Relaxed crystal structures

Mg3Cr2N6 (P1), relaxed in r2SCAN:
{"group": "P1", "cell": {"a": 5.632, "b": 5.751, "c": 5.122, "alpha": 89.65, "beta": 90.22, "gamma": 120.15}, "sites": [["Mg", "1a", 0.664, 0.672, 0.5], ["Mg", "1a", 0.3249, 0.013, 0.4966], ["Mg", "1a", 0.6894, 1.0198, 0.0017], ["Cr", "1a", -0.0072, 0.3484, 0.4997], ["Cr", "1a", 0.009, 0.6723, -0.0061], ["N", "1a", -0.0384, 0.3766, 0.8346], ["N", "1a", -0.0017, 0.6417, 0.3521], ["N", "1a", 0.2791, 0.3442, 0.441], ["N", "1a", 0.7549, 0.7182, 0.8994], ["N", "1a", 0.3044, 0.9287, 0.8954], ["N", "1a", 0.7082, 0.0499, 0.4066]]}

CrN2 (Fd-3m), no spin, relaxed in r2SCAN:
{"group": "Fd-3m", "origin": 2, "cell": {"a": 7.89}, "sites": [["Cr", "8a", 0.125, 0.125, 0.125], ["N", "16c", 0, 0, 0]]}

Li5Mg3N4 (P-43m), relaxed in r2SCAN:
{"group": "P-43m", "cell": {"a": 4.947}, "sites": [["Mg", "3c", 0, 0.5, 0.5], ["Li", "1a", 0, 0, 0], ["Li", "1b", 0.5, 0.5, 0.5], ["Li", "3d", 0.5, 0, 0], ["N", "4e", 0.2558, 0.2558, 0.2558]]}

Li9Mg7N8 (F-43m), relaxed in r2SCAN:
{"group": "F-43m", "cell": {"a": 9.9}, "sites": [["Li", "4a", 0, 0, 0], ["Mg", "4b", 0.5, 0.5, 0.5], ["Mg", "24g", 0.0002, 0.25, 0.25], ["Li", "4c", 0.25, 0.25, 0.25], ["Li", "4d", 0.75, 0.75, 0.75], ["Li", "24f", 0.2382, 0, 0], ["N", "16e", 0.1271, 0.1271, 0.1271], ["N", "16e", 0.6257, 0.6257, 0.6257]]}

Li9Mg7N8 (F-43m), relaxed in PBEsol:
{"group": "F-43m", "cell": {"a": 9.908}, "sites": [["Li", "4a", 0, 0, 0], ["Mg", "4b", 0.5, 0.5, 0.5], ["Mg", "24g", 0.0008, 0.25, 0.25], ["Li", "4c", 0.25, 0.25, 0.25], ["Li", "4d", 0.75, 0.75, 0.75], ["Li", "24f", 0.2371, 0, 0], ["N", "16e", 0.1268, 0.1268, 0.1268], ["N", "16e", 0.6258, 0.6258, 0.6258]]}

Mg3CrN4 (I-42m), relaxed in r2SCAN:
{"group": "I-42m", "cell": {"a": 4.628, "c": 8.956}, "sites": [["Cr", "2a", 0, 0, 0], ["Mg", "2b", 0, 0, 0.5], ["Mg", "4d", 0, 0.5, 0.25], ["N", "8i", 0.2174, 0.2174, 0.1116]]}

Mg3CrN4 (Pnma), relaxed in r2SCAN:
{"group": "Pnma", "cell": {"a": 11.457, "b": 6.631, "c": 5.105}, "sites": [["Mg", "8d", 0.1655, 0.4988, 0.293], ["Mg", "4c", 0.4261, 0.75, 0.2199], ["Cr", "4c", 0.4121, 0.25, 0.3109], ["N", "8d", 0.3409, 0.0305, 0.2074], ["N", "4c", 0.0573, 0.25, 0.2839], ["N", "4c", 0.0918, 0.75, 0.1467]]}
